Relaxed structures from a DFT study of trisilylamine adsorbed on Ru(0001), with a full layer of H in fcc hollows

They can include metastable forms and reference structures, such as a clean host or a free molecule. Learned potentials proposed many of the starting structures, and made any amorphous part.

A slab (H25NRu64Si3), relaxed in r2SCAN+rVV10 with the first 32 atoms held:
93
Lattice="10.788 0 0 -5.394 9.3427 0 0 0 28" pbc="T T F"
Ru 0 1.557 5
Ru 2.697 1.557 5
Ru 5.394 1.557 5
Ru 8.091 1.557 5
Ru -1.349 3.893 5
Ru 1.349 3.893 5
Ru 4.045 3.893 5
Ru 6.743 3.893 5
Ru -2.697 6.229 5
Ru 0 6.229 5
Ru 2.697 6.229 5
Ru 5.394 6.229 5
Ru -4.045 8.564 5
Ru -1.349 8.564 5
Ru 1.349 8.564 5
Ru 4.045 8.564 5
Ru 1.349 0.779 7.126
Ru 4.045 0.779 7.126
Ru 6.743 0.779 7.126
Ru 9.44 0.779 7.126
Ru 0 3.114 7.126
Ru 2.697 3.114 7.126
Ru 5.394 3.114 7.126
Ru 8.091 3.114 7.126
Ru -1.349 5.45 7.126
Ru 1.349 5.45 7.126
Ru 4.045 5.45 7.126
Ru 6.743 5.45 7.126
Ru -2.697 7.786 7.126
Ru 0 7.786 7.126
Ru 2.697 7.786 7.126
Ru 5.394 7.786 7.126
Ru 0.005 1.554 9.232
Ru 2.702 1.555 9.232
Ru 5.399 1.554 9.228
Ru 8.096 1.555 9.232
Ru -1.344 3.89 9.232
Ru 1.354 3.89 9.232
Ru 4.05 3.89 9.232
Ru 6.748 3.89 9.232
Ru -2.692 6.226 9.232
Ru 0.005 6.226 9.232
Ru 2.702 6.226 9.232
Ru 5.399 6.226 9.233
Ru -4.041 8.562 9.234
Ru -1.343 8.562 9.232
Ru 1.353 8.562 9.232
Ru 4.051 8.562 9.234
Ru 1.355 0.776 11.337
Ru 4.055 0.775 11.336
Ru 6.748 0.776 11.336
Ru 9.448 0.776 11.337
Ru 0.008 3.109 11.338
Ru 2.704 3.11 11.338
Ru 5.402 3.108 11.336
Ru 8.099 3.11 11.338
Ru -1.342 5.446 11.337
Ru 1.357 5.446 11.337
Ru 4.051 5.446 11.337
Ru 6.752 5.446 11.337
Ru -2.689 7.78 11.337
Ru 0.008 7.781 11.338
Ru 2.704 7.78 11.337
Ru 5.402 7.781 11.342
H 2.716 0 12.361
H 8.091 0 12.36
H -1.338 2.336 12.373
H 1.358 2.337 12.373
H 4.055 2.331 12.376
H 6.754 2.331 12.376
H -2.682 4.663 12.373
H 0.01 4.666 12.372
H 2.701 4.663 12.373
H 5.404 4.655 12.36
H -4.037 7.002 12.369
H -1.333 6.998 12.373
H 1.354 6.998 12.373
H 4.057 7.003 12.369
H -5.384 9.335 12.369
H 0.01 9.336 12.376
H 1.369 0.62 14.702
H 9.439 0.632 14.707
H 4.171 5.51 14.697
H 6.609 5.503 14.71
H -2.815 7.846 14.708
H 2.818 7.868 14.709
N 5.395 7.778 15.224
Si 5.388 6.043 15.359
Si -3.888 8.639 15.36
Si 3.896 8.651 15.362
H 5.379 5.602 16.779
H -3.507 8.861 16.781
H 3.518 8.872 16.783

A slab (H25NRu64Si3), relaxed in r2SCAN+rVV10 with the first 32 atoms held:
93
Lattice="10.788 0 0 -5.394 9.3427 0 0 0 28" pbc="T T F"
Ru 0 1.557 5
Ru 2.697 1.557 5
Ru 5.394 1.557 5
Ru 8.091 1.557 5
Ru -1.349 3.893 5
Ru 1.349 3.893 5
Ru 4.045 3.893 5
Ru 6.743 3.893 5
Ru -2.697 6.229 5
Ru 0 6.229 5
Ru 2.697 6.229 5
Ru 5.394 6.229 5
Ru -4.045 8.564 5
Ru -1.349 8.564 5
Ru 1.349 8.564 5
Ru 4.045 8.564 5
Ru 1.349 0.779 7.126
Ru 4.045 0.779 7.126
Ru 6.743 0.779 7.126
Ru 9.44 0.779 7.126
Ru 0 3.114 7.126
Ru 2.697 3.114 7.126
Ru 5.394 3.114 7.126
Ru 8.091 3.114 7.126
Ru -1.349 5.45 7.126
Ru 1.349 5.45 7.126
Ru 4.045 5.45 7.126
Ru 6.743 5.45 7.126
Ru -2.697 7.786 7.126
Ru 0 7.786 7.126
Ru 2.697 7.786 7.126
Ru 5.394 7.786 7.126
Ru 0.005 1.555 9.231
Ru 2.702 1.554 9.231
Ru 5.399 1.555 9.233
Ru 8.096 1.555 9.233
Ru -1.344 3.891 9.233
Ru 1.353 3.89 9.231
Ru 4.051 3.89 9.233
Ru 6.747 3.89 9.231
Ru -2.692 6.226 9.231
Ru 0.005 6.226 9.232
Ru 2.702 6.226 9.233
Ru 5.399 6.226 9.231
Ru -4.041 8.561 9.233
Ru -1.343 8.562 9.233
Ru 1.353 8.562 9.234
Ru 4.051 8.562 9.232
Ru 1.356 0.776 11.336
Ru 4.053 0.776 11.336
Ru 6.75 0.775 11.339
Ru 9.447 0.774 11.336
Ru 0.009 3.111 11.336
Ru 2.704 3.11 11.336
Ru 5.403 3.11 11.337
Ru 8.097 3.111 11.337
Ru -1.34 5.447 11.338
Ru 1.355 5.446 11.336
Ru 4.055 5.447 11.336
Ru 6.75 5.446 11.337
Ru -2.689 7.78 11.337
Ru 0.008 7.782 11.339
Ru 2.706 7.781 11.339
Ru 5.402 7.782 11.338
H -1.342 2.336 12.362
H 1.358 2.33 12.374
H 4.055 2.341 12.368
H 6.752 2.33 12.377
H -2.686 4.665 12.373
H 0.006 4.664 12.371
H 2.712 4.663 12.36
H 5.405 4.666 12.373
H -4.035 7.002 12.374
H -1.338 7.003 12.377
H 1.359 7.005 12.374
H 4.055 7.001 12.377
H -5.378 9.334 12.37
H -2.693 9.333 12.362
H 0.014 9.335 12.373
H 2.706 9.336 12.374
H -0.628 1.119 14.738
H 3.782 1.143 14.672
H 1.554 4.99 14.746
H -0.742 3.549 14.869
H 3.716 3.877 14.9
H -3.653 9.184 14.944
N 1.578 2.425 15.352
Si 2.538 0.98 15.466
Si -0.154 2.323 15.465
Si 2.353 3.978 15.479
H 2.924 0.682 16.871
H -0.612 2.223 16.876
H 2.475 4.418 16.895

A slab (H25NRu64Si3), relaxed in r2SCAN+rVV10 with the first 32 atoms held:
93
Lattice="10.788 0 0 -5.394 9.3427 0 0 0 28" pbc="T T F"
Ru 0 1.557 5
Ru 2.697 1.557 5
Ru 5.394 1.557 5
Ru 8.091 1.557 5
Ru -1.349 3.893 5
Ru 1.349 3.893 5
Ru 4.045 3.893 5
Ru 6.743 3.893 5
Ru -2.697 6.229 5
Ru 0 6.229 5
Ru 2.697 6.229 5
Ru 5.394 6.229 5
Ru -4.045 8.564 5
Ru -1.349 8.564 5
Ru 1.349 8.564 5
Ru 4.045 8.564 5
Ru 1.349 0.779 7.126
Ru 4.045 0.779 7.126
Ru 6.743 0.779 7.126
Ru 9.44 0.779 7.126
Ru 0 3.114 7.126
Ru 2.697 3.114 7.126
Ru 5.394 3.114 7.126
Ru 8.091 3.114 7.126
Ru -1.349 5.45 7.126
Ru 1.349 5.45 7.126
Ru 4.045 5.45 7.126
Ru 6.743 5.45 7.126
Ru -2.697 7.786 7.126
Ru 0 7.786 7.126
Ru 2.697 7.786 7.126
Ru 5.394 7.786 7.126
Ru 0.012 1.556 9.228
Ru 5.376 1.552 9.243
Ru 8.092 1.552 9.225
Ru -1.336 3.892 9.201
Ru 1.355 3.887 9.24
Ru 4.047 3.876 9.242
Ru 6.733 3.888 9.233
Ru -2.699 6.225 9.223
Ru 0.008 6.226 9.211
Ru 2.701 6.226 9.222
Ru 5.397 6.229 9.226
Ru -4.028 8.573 9.231
Ru -1.35 8.581 9.236
Ru 1.349 8.571 9.234
Ru 4.047 8.559 9.227
Ru 2.717 1.556 9.257
Ru 1.31 0.752 11.328
Ru 6.781 0.776 11.333
Ru 9.44 0.779 11.325
Ru -0.027 3.12 11.318
Ru 8.127 3.123 11.313
Ru 5.411 3.159 11.335
Ru -1.344 5.445 11.313
Ru 1.335 5.472 11.317
Ru 4.064 5.465 11.326
Ru 6.741 5.454 11.329
Ru 0.022 7.742 11.306
Ru -2.709 7.752 11.319
Ru 2.705 7.788 11.331
Ru 5.406 7.78 11.33
Ru 2.722 3.138 11.486
Ru 4.051 0.763 11.804
H 1.245 2.329 12.285
H 2.683 4.842 12.332
H -2.82 9.233 12.35
H 5.288 1.766 12.434
H 9.428 2.336 12.373
H 6.865 2.45 12.36
H -2.673 4.663 12.359
H 0.012 4.672 12.366
H 5.364 4.689 12.404
H -1.34 6.988 12.356
H 1.359 7.005 12.376
H 4.058 7.012 12.364
H 6.75 6.989 12.38
H 0.103 9.176 12.37
H 2.723 9.329 12.381
H 5.372 9.338 12.371
H 2.74 3.413 13.173
H 4.141 0.333 13.366
Si 3.38 1.99 13.681
H 4.445 2.599 14.52
H -0.167 2.841 14.607
H -2.563 8.256 14.635
N 2.118 1.45 14.743
H -4.918 8.72 14.992
Si -3.532 9.161 15.295
Si 1.069 2.675 15.413
H 1.8 3.967 15.441
H 0.694 2.269 16.79
H -3.335 9.092 16.765

A slab (H25NRu64Si3), relaxed in rev-vdW-DF2 with the first 32 atoms held:
93
Lattice="10.8452 0 0 -5.4226 9.3922 0 0 0 28.1484" pbc="T T F"
Ru 0 1.565 5.027
Ru 2.711 1.565 5.027
Ru 5.423 1.565 5.027
Ru 8.134 1.565 5.027
Ru -1.356 3.914 5.027
Ru 1.356 3.914 5.027
Ru 4.066 3.914 5.027
Ru 6.779 3.914 5.027
Ru -2.711 6.262 5.027
Ru 0 6.262 5.027
Ru 2.711 6.262 5.027
Ru 5.423 6.262 5.027
Ru -4.066 8.609 5.027
Ru -1.356 8.609 5.027
Ru 1.356 8.609 5.027
Ru 4.066 8.609 5.027
Ru 1.356 0.783 7.164
Ru 4.066 0.783 7.164
Ru 6.779 0.783 7.164
Ru 9.49 0.783 7.164
Ru 0 3.131 7.164
Ru 2.711 3.131 7.164
Ru 5.423 3.131 7.164
Ru 8.134 3.131 7.164
Ru -1.356 5.479 7.164
Ru 1.356 5.479 7.164
Ru 4.066 5.479 7.164
Ru 6.779 5.479 7.164
Ru -2.711 7.827 7.164
Ru 0 7.827 7.164
Ru 2.711 7.827 7.164
Ru 5.423 7.827 7.164
Ru 0.005 1.562 9.28
Ru 2.716 1.563 9.281
Ru 5.428 1.562 9.277
Ru 8.139 1.563 9.281
Ru -1.351 3.91 9.281
Ru 1.361 3.91 9.281
Ru 4.072 3.91 9.28
Ru 6.784 3.91 9.28
Ru -2.706 6.259 9.28
Ru 0.005 6.259 9.281
Ru 2.717 6.259 9.28
Ru 5.428 6.259 9.281
Ru -4.062 8.607 9.281
Ru -1.35 8.607 9.28
Ru 1.361 8.607 9.28
Ru 4.072 8.607 9.281
Ru 1.362 0.78 11.395
Ru 4.075 0.78 11.395
Ru 6.784 0.78 11.395
Ru 9.498 0.78 11.395
Ru 0.007 3.126 11.396
Ru 2.718 3.127 11.397
Ru 5.43 3.125 11.395
Ru 8.141 3.127 11.397
Ru -1.35 5.475 11.396
Ru 1.363 5.475 11.396
Ru 4.073 5.475 11.395
Ru 6.786 5.475 11.395
Ru -2.704 7.822 11.395
Ru 0.007 7.823 11.397
Ru 2.718 7.822 11.395
Ru 5.43 7.823 11.4
H -1.346 2.346 12.442
H 1.365 2.347 12.442
H 4.075 2.343 12.443
H 6.788 2.344 12.443
H -2.699 4.689 12.442
H 0.009 4.691 12.44
H 2.717 4.689 12.442
H 5.432 4.684 12.432
H -4.059 7.04 12.438
H -1.343 7.037 12.442
H 1.362 7.037 12.442
H 4.078 7.04 12.438
H -5.414 9.385 12.438
H -2.696 9.391 12.431
H 0.009 9.386 12.443
H 2.714 9.391 12.431
H 1.37 0.644 14.827
H 9.492 0.633 14.834
H 4.227 5.545 14.83
H 6.68 5.557 14.838
H -2.817 7.917 14.838
H 2.853 7.895 14.839
N 5.441 7.83 15.365
Si 5.449 6.084 15.496
Si -3.896 8.711 15.495
Si 3.925 8.696 15.498
H 5.447 5.638 16.924
H -3.513 8.941 16.922
H 3.541 8.919 16.926

A slab (H25NRu64Si3), relaxed in vdW-DF2 with the first 32 atoms held:
93
Lattice="11.1785 0 0 -5.5893 9.6809 0 0 0 29.0136" pbc="T T F"
Ru 0 1.613 5.181
Ru 2.795 1.613 5.181
Ru 5.589 1.613 5.181
Ru 8.384 1.613 5.181
Ru -1.398 4.034 5.181
Ru 1.398 4.034 5.181
Ru 4.191 4.034 5.181
Ru 6.987 4.034 5.181
Ru -2.795 6.455 5.181
Ru 0 6.455 5.181
Ru 2.795 6.455 5.181
Ru 5.589 6.455 5.181
Ru -4.191 8.874 5.181
Ru -1.398 8.874 5.181
Ru 1.398 8.874 5.181
Ru 4.191 8.874 5.181
Ru 1.398 0.807 7.384
Ru 4.191 0.807 7.384
Ru 6.987 0.807 7.384
Ru 9.782 0.807 7.384
Ru 0 3.227 7.384
Ru 2.795 3.227 7.384
Ru 5.589 3.227 7.384
Ru 8.384 3.227 7.384
Ru -1.398 5.647 7.384
Ru 1.398 5.647 7.384
Ru 4.191 5.647 7.384
Ru 6.987 5.647 7.384
Ru -2.795 8.068 7.384
Ru 0 8.068 7.384
Ru 2.795 8.068 7.384
Ru 5.589 8.068 7.384
Ru 0.006 1.611 9.565
Ru 2.8 1.611 9.566
Ru 5.595 1.61 9.563
Ru 8.389 1.611 9.566
Ru -1.392 4.031 9.566
Ru 1.403 4.03 9.566
Ru 4.197 4.03 9.566
Ru 6.992 4.03 9.566
Ru -2.789 6.451 9.565
Ru 0.005 6.451 9.566
Ru 2.8 6.451 9.565
Ru 5.595 6.451 9.565
Ru -4.186 8.871 9.566
Ru -1.391 8.871 9.566
Ru 1.402 8.871 9.566
Ru 4.197 8.871 9.566
Ru 1.403 0.805 11.745
Ru 4.2 0.804 11.747
Ru 6.992 0.804 11.747
Ru 9.789 0.805 11.745
Ru 0.006 3.223 11.748
Ru 2.801 3.224 11.748
Ru 5.596 3.222 11.747
Ru 8.391 3.224 11.748
Ru -1.392 5.644 11.748
Ru 1.405 5.644 11.748
Ru 4.197 5.644 11.744
Ru 6.994 5.644 11.745
Ru -2.787 8.063 11.745
Ru 0.007 8.063 11.748
Ru 2.8 8.063 11.745
Ru 5.596 8.064 11.747
H 2.804 -0.001 12.761
H -1.391 2.419 12.77
H 1.403 2.419 12.771
H 4.198 2.417 12.772
H 6.994 2.417 12.772
H -2.787 4.837 12.771
H 0.006 4.837 12.768
H 2.799 4.836 12.77
H 5.596 4.833 12.761
H -4.189 7.258 12.764
H -1.389 7.256 12.77
H 1.402 7.256 12.771
H 4.2 7.26 12.764
H -5.582 9.674 12.764
H 0.006 9.677 12.772
H 2.797 9.679 12.761
H 9.833 0.586 15.341
H 4.364 5.792 15.338
H -2.999 8.131 15.343
H 1.398 0.567 15.381
H 6.793 5.766 15.386
H 3.007 8.176 15.385
N 5.595 8.064 15.917
Si 5.571 6.304 16.026
Si -4.047 8.923 16.026
Si 4.083 8.965 16.027
H 5.537 5.838 17.435
H -3.63 9.132 17.435
H 3.697 9.224 17.436
